Relaxed structures: R-3m PdCoO2(0001) on I41/amd Mo2N(101)

8 cells of PdCoO2(0001) on 3 of Mo2N(101), with [10-10] along [11-1]; the film is strained by +4.4% and −0.1% in the plane and −0.6% along its normal. The learned potential PET-MAD placed the film on the substrate, for up to three pairs of terminations. DFT then relaxed up to 6 Å on each side of the interface, with the rest of the substrate held and the rest of the film rigid, and the same atoms of each slab alone.

The interface (16 Co, 48 Mo, 24 N, 32 O and 16 Pd atoms), relaxed in r2SCAN+rVV10:
136
Lattice="-2.1276 4.4924 0 -10.6381 -4.4924 0 0 0 38.4" pbc="T T F"
N -8.518 -2.519 6.634
N -6.391 1.973 6.634
N -2.135 1.973 6.634
Mo -10.643 -2.521 6.859
Mo -6.388 -2.521 6.859
Mo -4.26 1.972 6.859
N -10.645 -4.358 7.509
N -8.517 0.134 7.509
N -4.262 0.134 7.509
Mo -10.642 0.214 7.676
Mo -6.386 0.214 7.676
Mo -2.131 0.214 7.676
Mo -8.508 -1.609 8.509
Mo -4.253 -1.609 8.509
Mo -2.125 2.884 8.509
Mo -10.639 -3.211 9.384
Mo -8.512 1.282 9.384
Mo -4.256 1.282 9.384
Mo -10.639 -0.392 10.313
Mo -6.383 -0.392 10.313
Mo -2.128 -0.392 10.313
N -8.517 -0.547 10.407
N -4.261 -0.547 10.407
N -2.134 3.945 10.407
N -10.642 -2.279 11.288
N -6.387 -2.279 11.288
N -4.259 2.214 11.288
Mo -8.511 -2.386 11.37
Mo -6.383 2.106 11.37
Mo -2.128 2.106 11.37
Mo -10.638 -4.128 12.307
Mo -8.511 0.364 12.307
Mo -4.255 0.364 12.307
Mo -10.638 -1.183 13.139
Mo -6.383 -1.183 13.139
Mo -4.255 3.31 13.139
N -10.638 -3.023 14.129
Mo -8.511 -2.925 14.076
N -8.511 1.469 14.129
N -4.255 1.47 14.129
Mo -6.383 1.567 14.076
Mo -2.128 1.567 14.076
Mo -8.511 -0.371 15.118
Mo -4.255 -0.371 15.118
N -10.638 -0.273 15.066
N -6.383 -0.273 15.066
N -2.128 -0.273 15.066
Mo -2.128 4.122 15.118
Mo -4.265 2.376 16.029
Mo -10.623 -2.121 16.057
Mo -6.373 -2.128 16.052
Mo -6.393 0.848 16.841
Mo -2.127 0.89 16.838
Mo -10.64 0.858 16.857
Mo -8.519 -1.019 17.821
Mo -4.245 -0.979 17.772
Mo -2.14 3.536 17.793
N -6.386 -0.978 17.87
N -10.645 -0.931 17.887
N -4.264 3.582 17.851
Mo -10.623 -2.793 18.789
Mo -8.527 1.64 18.801
N -6.386 1.676 18.817
Mo -4.256 1.719 18.755
N -2.12 1.69 18.822
N -8.511 -2.837 18.911
Mo -6.38 -0.205 19.794
Mo -2.195 -0.176 19.817
Mo -10.65 -0.233 19.86
Mo -4.246 -1.723 20.507
Mo -8.398 -1.631 20.546
Mo -2.221 2.864 20.487
Pd -4.309 0.721 21.322
Pd -9.409 0.798 21.999
Pd -12.139 0.159 22.125
Pd -10.258 -1.684 22.207
Pd -6.423 -1.18 22.225
Pd -4.307 3.186 22.23
Pd -1.848 1.277 22.274
Pd -6.747 1.341 22.384
O -9.485 0.839 24.232
O -9.79 -1.967 24.252
O -7.072 -0.878 24.266
O -12.185 -0.254 24.265
O -4.445 0.267 24.295
O -1.8 1.404 24.323
O -6.84 1.943 24.336
O -4.191 3.075 24.309
Co -9.045 -3.459 25.193
Co -6.39 -2.36 25.229
Co -11.441 -1.764 25.218
Co -3.73 -1.213 25.236
Co -8.778 -0.662 25.189
Co -1.065 -0.091 25.237
Co -6.099 0.444 25.241
Co -3.472 1.579 25.234
O -8.061 -2.152 26.142
O -10.439 -0.451 26.139
O -10.707 -3.257 26.154
O -5.394 -1.043 26.167
O -2.74 0.092 26.167
O -7.797 0.632 26.156
O -5.128 1.771 26.168
O -2.465 2.913 26.161
Pd -10.719 -3.278 28.146
Pd -8.06 -2.155 28.146
Pd -5.4 -1.032 28.146
Pd -10.453 -0.471 28.146
Pd -2.741 0.091 28.146
Pd -7.794 0.653 28.146
Pd -5.134 1.776 28.146
Pd -2.475 2.899 28.146
O -10.725 -3.282 30.113
O -8.065 -2.159 30.113
O -5.405 -1.036 30.113
O -10.459 -0.474 30.113
O -2.746 0.087 30.113
O -7.799 0.649 30.113
O -5.139 1.772 30.113
O -2.48 2.895 30.113
Co -9.732 -1.968 31.072
Co -7.073 -0.845 31.072
Co -12.126 -0.284 31.072
Co -4.413 0.278 31.072
Co -9.466 0.839 31.072
Co -1.754 1.401 31.072
Co -6.807 1.962 31.072
Co -4.147 3.086 31.072
O -9.015 -3.463 31.916
O -6.355 -2.34 31.916
O -11.408 -1.779 31.916
O -3.696 -1.217 31.916
O -8.749 -0.656 31.916
O -1.036 -0.094 31.916
O -6.089 0.468 31.916
O -3.43 1.591 31.916

The strained slab of R-3m PdCoO2(0001) alone (16 Co, 32 O and 16 Pd atoms), relaxed in r2SCAN+rVV10:
64
Lattice="-2.1276 4.4924 0 -10.6381 -4.4924 0 0 0 23.04" pbc="T T F"
Pd -9.71 -1.977 6.69
Pd -7.051 -0.854 6.69
Pd -12.104 -0.292 6.69
Pd -4.391 0.269 6.69
Pd -9.444 0.831 6.69
Pd -1.732 1.393 6.69
Pd -6.785 1.954 6.69
Pd -4.125 3.077 6.69
O -9.741 -1.988 8.717
O -7.082 -0.865 8.717
O -12.135 -0.303 8.717
O -4.422 0.258 8.717
O -9.475 0.82 8.717
O -1.762 1.381 8.717
O -6.816 1.943 8.717
O -4.156 3.066 8.717
Co -9.017 -3.481 9.651
Co -6.358 -2.357 9.651
Co -11.411 -1.796 9.651
Co -3.698 -1.234 9.651
Co -8.751 -0.673 9.651
Co -1.039 -0.111 9.651
Co -6.092 0.45 9.651
Co -3.432 1.573 9.651
O -10.686 -3.289 10.589
O -8.026 -2.166 10.589
O -5.367 -1.042 10.589
O -10.42 -0.481 10.589
O -2.707 0.081 10.589
O -7.76 0.642 10.589
O -5.101 1.765 10.589
O -2.441 2.889 10.589
Pd -10.689 -3.292 12.585
Pd -8.029 -2.169 12.585
Pd -5.37 -1.046 12.585
Pd -10.423 -0.484 12.585
Pd -2.71 0.077 12.585
Pd -7.763 0.639 12.585
Pd -5.104 1.762 12.585
Pd -2.444 2.885 12.585
O -10.694 -3.296 14.552
O -8.035 -2.173 14.552
O -5.375 -1.05 14.552
O -10.428 -0.488 14.552
O -2.716 0.073 14.552
O -7.769 0.635 14.552
O -5.109 1.758 14.552
O -2.45 2.881 14.552
Co -9.702 -1.982 15.511
Co -7.043 -0.859 15.511
Co -12.096 -0.298 15.511
Co -4.383 0.264 15.511
Co -9.436 0.826 15.511
Co -1.724 1.387 15.511
Co -6.777 1.949 15.511
Co -4.117 3.072 15.511
O -8.984 -3.477 16.354
O -6.325 -2.354 16.354
O -11.378 -1.792 16.354
O -3.665 -1.231 16.354
O -8.719 -0.669 16.354
O -1.006 -0.108 16.354
O -6.059 0.454 16.354
O -3.399 1.577 16.354

The interface (16 Co, 48 Mo, 24 N, 32 O and 16 Pd atoms), relaxed in r2SCAN+rVV10:
136
Lattice="-2.1276 4.4924 0 -10.6381 -4.4924 0 0 0 40.32" pbc="T T F"
N -10.638 -4.41 7.451
N -8.511 0.082 7.451
N -4.255 0.082 7.451
Mo -10.637 0.324 7.656
Mo -6.382 0.324 7.656
Mo -2.127 0.324 7.656
Mo -8.507 -1.629 8.468
Mo -4.252 -1.629 8.468
Mo -2.124 2.863 8.468
Mo -10.633 -3.173 9.222
Mo -8.505 1.319 9.222
Mo -4.25 1.32 9.222
Mo -10.635 -0.432 10.089
Mo -6.379 -0.432 10.089
Mo -2.124 -0.432 10.089
N -8.513 -0.565 10.239
N -4.258 -0.565 10.239
N -2.131 3.928 10.239
N -10.641 -2.251 11.168
N -6.386 -2.251 11.168
N -4.258 2.241 11.168
Mo -8.509 -2.368 11.318
Mo -6.381 2.125 11.318
Mo -2.126 2.125 11.318
Mo -10.635 -4.097 12.157
Mo -8.507 0.396 12.157
Mo -4.252 0.396 12.157
Mo -10.638 -1.183 12.988
Mo -6.383 -1.183 12.988
Mo -4.255 3.31 12.988
Mo -8.511 -2.925 13.925
Mo -6.383 1.567 13.925
Mo -2.128 1.567 13.925
N -10.638 -3.023 13.978
N -8.511 1.469 13.978
N -4.255 1.47 13.978
N -10.638 -0.273 14.915
N -6.383 -0.273 14.915
N -2.128 -0.273 14.915
Mo -8.511 -0.371 14.967
Mo -4.255 -0.371 14.967
Mo -2.128 4.122 14.967
Mo -10.638 -2.113 15.904
Mo -6.383 -2.113 15.904
Mo -4.255 2.379 15.904
Mo -10.659 0.836 16.717
Mo -2.137 0.824 16.734
Mo -6.37 0.774 16.757
Mo -8.521 -0.946 17.645
Mo -4.256 -0.883 17.64
Mo -2.137 3.582 17.613
N -6.385 -1.08 17.725
N -10.657 -0.985 17.722
N -4.269 3.485 17.72
Mo -10.633 -2.824 18.735
N -8.494 -2.804 18.683
N -6.385 1.796 18.655
N -2.137 1.781 18.668
Mo -8.518 1.598 18.797
Mo -4.262 1.672 18.774
Mo -6.383 -0.052 19.592
Mo -10.651 -0.135 19.742
Mo -2.123 -0.045 19.655
Mo -4.243 -1.703 20.52
Mo -8.534 -1.57 20.473
Mo -2.148 2.939 20.474
Mo -10.673 -3.514 21.252
N -8.51 -3.373 21.339
Mo -4.219 0.742 21.301
Mo -8.5 0.899 21.278
N -6.326 0.952 21.389
N -2.154 1.152 21.364
Pd -10.77 -1.756 23.141
Pd -3.208 -1.199 23.069
Pd -5.822 -2.03 23.199
Pd -8.279 -0.741 23.18
Pd -2.524 4.048 23.222
Pd -8.468 -3.483 23.305
Pd -5.9 0.641 23.311
Pd -2.542 1.358 23.311
O -8.466 -3.515 25.315
O -5.832 -2.376 25.306
O -10.861 -1.833 25.292
O -3.145 -1.267 25.266
O -8.209 -0.712 25.307
O -0.493 -0.168 25.312
O -5.562 0.436 25.295
O -2.871 1.531 25.298
Co -10.146 -3.327 26.239
Co -4.821 -1.07 26.225
Co -9.874 -0.521 26.242
Co -2.163 0.034 26.238
Co -7.226 0.616 26.241
Co -4.562 1.74 26.226
Co -1.891 2.849 26.247
Co -7.482 -2.193 26.251
O -9.159 -2.011 27.176
O -6.489 -0.873 27.174
O -11.545 -0.325 27.175
O -3.834 0.241 27.165
O -8.886 0.799 27.177
O -1.168 1.352 27.174
O -6.227 1.936 27.166
O -3.567 3.038 27.172
Pd -9.158 -2.009 29.163
Pd -6.498 -0.885 29.163
Pd -11.551 -0.324 29.163
Pd -3.839 0.238 29.163
Pd -8.892 0.799 29.163
Pd -1.179 1.361 29.163
Pd -6.232 1.922 29.163
Pd -3.573 3.046 29.163
O -9.163 -2.012 31.13
O -6.504 -0.889 31.13
O -11.557 -0.328 31.13
O -3.844 0.234 31.13
O -8.897 0.796 31.13
O -1.185 1.357 31.13
O -6.238 1.919 31.13
O -3.578 3.042 31.13
Co -8.437 -3.506 32.089
Co -5.778 -2.383 32.089
Co -10.831 -1.822 32.089
Co -3.118 -1.26 32.089
Co -8.171 -0.699 32.089
Co -0.459 -0.137 32.089
Co -5.512 0.424 32.089
Co -2.852 1.547 32.089
O -10.113 -3.317 32.933
O -7.453 -2.194 32.933
O -4.794 -1.07 32.933
O -9.847 -0.509 32.933
O -2.134 0.053 32.933
O -7.187 0.614 32.933
O -4.528 1.737 32.933
O -1.868 2.86 32.933

The interface (16 Co, 48 Mo, 24 N, 32 O and 16 Pd atoms), relaxed in r2SCAN+rVV10:
136
Lattice="-2.1276 4.4924 0 -10.6381 -4.4924 0 0 0 38.4" pbc="T T F"
N -8.518 -2.519 6.655
N -6.391 1.973 6.655
N -2.135 1.973 6.655
Mo -10.643 -2.521 6.88
Mo -6.388 -2.521 6.88
Mo -4.26 1.972 6.88
N -10.645 -4.358 7.53
N -8.517 0.134 7.53
N -4.262 0.134 7.53
Mo -10.642 0.214 7.697
Mo -6.386 0.214 7.697
Mo -2.131 0.214 7.697
Mo -8.508 -1.609 8.53
Mo -4.253 -1.609 8.53
Mo -2.125 2.884 8.53
Mo -10.639 -3.211 9.405
Mo -8.512 1.282 9.405
Mo -4.256 1.282 9.405
Mo -10.639 -0.392 10.334
Mo -6.383 -0.392 10.334
Mo -2.128 -0.392 10.334
N -8.517 -0.547 10.428
N -4.261 -0.547 10.428
N -2.134 3.945 10.428
N -10.642 -2.279 11.309
N -6.387 -2.279 11.309
N -4.259 2.214 11.309
Mo -8.511 -2.386 11.391
Mo -6.383 2.106 11.391
Mo -2.128 2.106 11.391
Mo -10.638 -4.128 12.328
Mo -8.511 0.364 12.328
Mo -4.255 0.364 12.328
Mo -10.638 -1.183 13.16
Mo -6.383 -1.183 13.16
Mo -4.255 3.31 13.16
N -10.638 -3.023 14.15
Mo -8.511 -2.925 14.097
N -8.511 1.469 14.15
N -4.255 1.47 14.15
Mo -6.383 1.567 14.097
Mo -2.128 1.567 14.097
Mo -8.511 -0.371 15.139
Mo -4.255 -0.371 15.139
N -10.638 -0.273 15.086
N -6.383 -0.273 15.086
N -2.128 -0.273 15.086
Mo -2.128 4.122 15.139
Mo -4.25 2.367 16.05
Mo -10.635 -2.111 16.076
Mo -6.383 -2.135 16.081
Mo -10.667 0.835 16.902
Mo -6.388 0.832 16.854
Mo -2.128 0.87 16.872
Mo -4.259 -0.89 17.764
Mo -2.154 3.435 17.812
Mo -8.485 -1.007 17.868
N -6.377 -0.974 17.899
N -10.657 -0.95 17.947
N -2.165 -0.905 17.871
Mo -10.675 -2.854 18.736
N -6.383 1.736 18.706
Mo -4.177 1.713 18.684
Mo -8.544 1.605 18.816
N -8.54 -2.841 18.957
N -2.113 1.655 19.038
Mo -6.281 -0.074 19.762
Mo -2.271 -0.296 19.891
Mo -10.529 -0.208 19.87
Mo -8.399 -1.378 20.519
Mo -6.401 2.454 20.526
Mo -2.309 3.324 20.49
O -10.711 -1.22 21.904
O -3.033 -0.714 21.873
O -5.542 0.914 21.947
O -8.31 -2.969 21.956
O -0.337 0.266 22.031
O -2.726 2.049 22.02
O -5.623 -1.866 22.101
O -8.07 -0.237 22.137
Co -11.461 0.184 23.01
Co -3.774 0.737 22.958
Co -8.799 1.302 23.026
Co -1.086 1.843 22.975
Co -3.484 3.52 23.047
Co -9.089 -1.512 23.08
Co -6.414 -0.385 23.066
Co -6.16 2.416 23.117
O -10.093 -2.845 23.938
O -2.09 0.539 23.916
O -1.782 3.332 23.935
O -7.395 -1.727 23.98
O -4.722 -0.54 23.955
O -9.801 -0.001 23.954
O -7.146 1.104 23.989
O -4.474 2.203 23.951
Pd -10.066 -2.835 25.949
Pd -2.072 0.541 25.937
Pd -1.785 3.338 25.945
Pd -7.382 -1.719 25.965
Pd -4.719 -0.56 25.957
Pd -9.784 -0.014 25.955
Pd -7.129 1.104 25.97
Pd -4.457 2.219 25.953
O -10.037 -2.827 27.941
O -7.378 -1.704 27.941
O -4.718 -0.58 27.941
O -9.771 -0.019 27.941
O -2.059 0.543 27.941
O -7.112 1.104 27.941
O -4.452 2.227 27.941
O -1.793 3.35 27.941
Co -8.37 -3.019 28.872
Co -5.711 -1.896 28.872
Co -10.764 -1.334 28.872
Co -3.051 -0.773 28.872
Co -8.104 -0.211 28.872
Co -0.392 0.35 28.872
Co -5.445 0.912 28.872
Co -2.785 2.035 28.872
O -9.094 -1.526 29.79
O -6.434 -0.403 29.79
O -11.487 0.159 29.79
O -3.775 0.72 29.79
O -8.828 1.282 29.79
O -1.115 1.844 29.79
O -6.168 2.405 29.79
O -3.509 3.528 29.79
Pd -9.071 -1.512 31.837
Pd -6.411 -0.389 31.837
Pd -11.465 0.173 31.837
Pd -3.752 0.735 31.837
Pd -8.805 1.296 31.837
Pd -1.093 1.858 31.837
Pd -6.146 2.419 31.837
Pd -3.486 3.542 31.837

The strained slab of R-3m PdCoO2(0001) alone (16 Co, 32 O and 16 Pd atoms), relaxed in r2SCAN+rVV10:
64
Lattice="-2.1276 4.4924 0 -10.6381 -4.4924 0 0 0 23.04" pbc="T T F"
O -8.326 -2.957 6.672
O -5.667 -1.835 6.672
O -10.719 -1.273 6.672
O -3.006 -0.711 6.673
O -8.059 -0.15 6.672
O -0.347 0.412 6.672
O -5.4 0.974 6.672
O -2.74 2.096 6.672
Co -9.043 -1.463 7.532
Co -6.383 -0.34 7.532
Co -11.436 0.222 7.532
Co -3.724 0.784 7.532
Co -8.777 1.345 7.532
Co -1.064 1.907 7.532
Co -6.118 2.468 7.532
Co -3.458 3.591 7.532
O -10.035 -2.778 8.489
O -7.376 -1.655 8.489
O -4.716 -0.531 8.489
O -9.769 0.03 8.489
O -2.057 0.591 8.489
O -7.11 1.153 8.489
O -4.451 2.276 8.489
O -1.79 3.399 8.489
Pd -10.025 -2.775 10.463
Pd -7.365 -1.652 10.463
Pd -4.705 -0.529 10.463
Pd -9.759 0.033 10.463
Pd -2.046 0.595 10.463
Pd -7.099 1.156 10.463
Pd -4.44 2.279 10.463
Pd -1.78 3.402 10.463
O -10.018 -2.774 12.46
O -7.359 -1.651 12.46
O -4.699 -0.527 12.46
O -9.752 0.034 12.46
O -2.04 0.596 12.46
O -7.093 1.157 12.46
O -4.433 2.28 12.46
O -1.774 3.403 12.46
Co -8.351 -2.966 13.392
Co -5.692 -1.843 13.392
Co -10.745 -1.281 13.392
Co -3.032 -0.72 13.392
Co -8.085 -0.158 13.392
Co -0.373 0.403 13.392
Co -5.426 0.965 13.392
Co -2.766 2.088 13.392
O -9.075 -1.473 14.309
O -6.415 -0.35 14.309
O -11.468 0.212 14.309
O -3.756 0.773 14.309
O -8.809 1.335 14.309
O -1.096 1.897 14.309
O -6.149 2.458 14.309
O -3.49 3.581 14.309
Pd -9.052 -1.459 16.357
Pd -6.393 -0.336 16.357
Pd -11.446 0.226 16.357
Pd -3.733 0.788 16.357
Pd -8.786 1.349 16.357
Pd -1.073 1.911 16.357
Pd -6.127 2.472 16.357
Pd -3.467 3.595 16.357
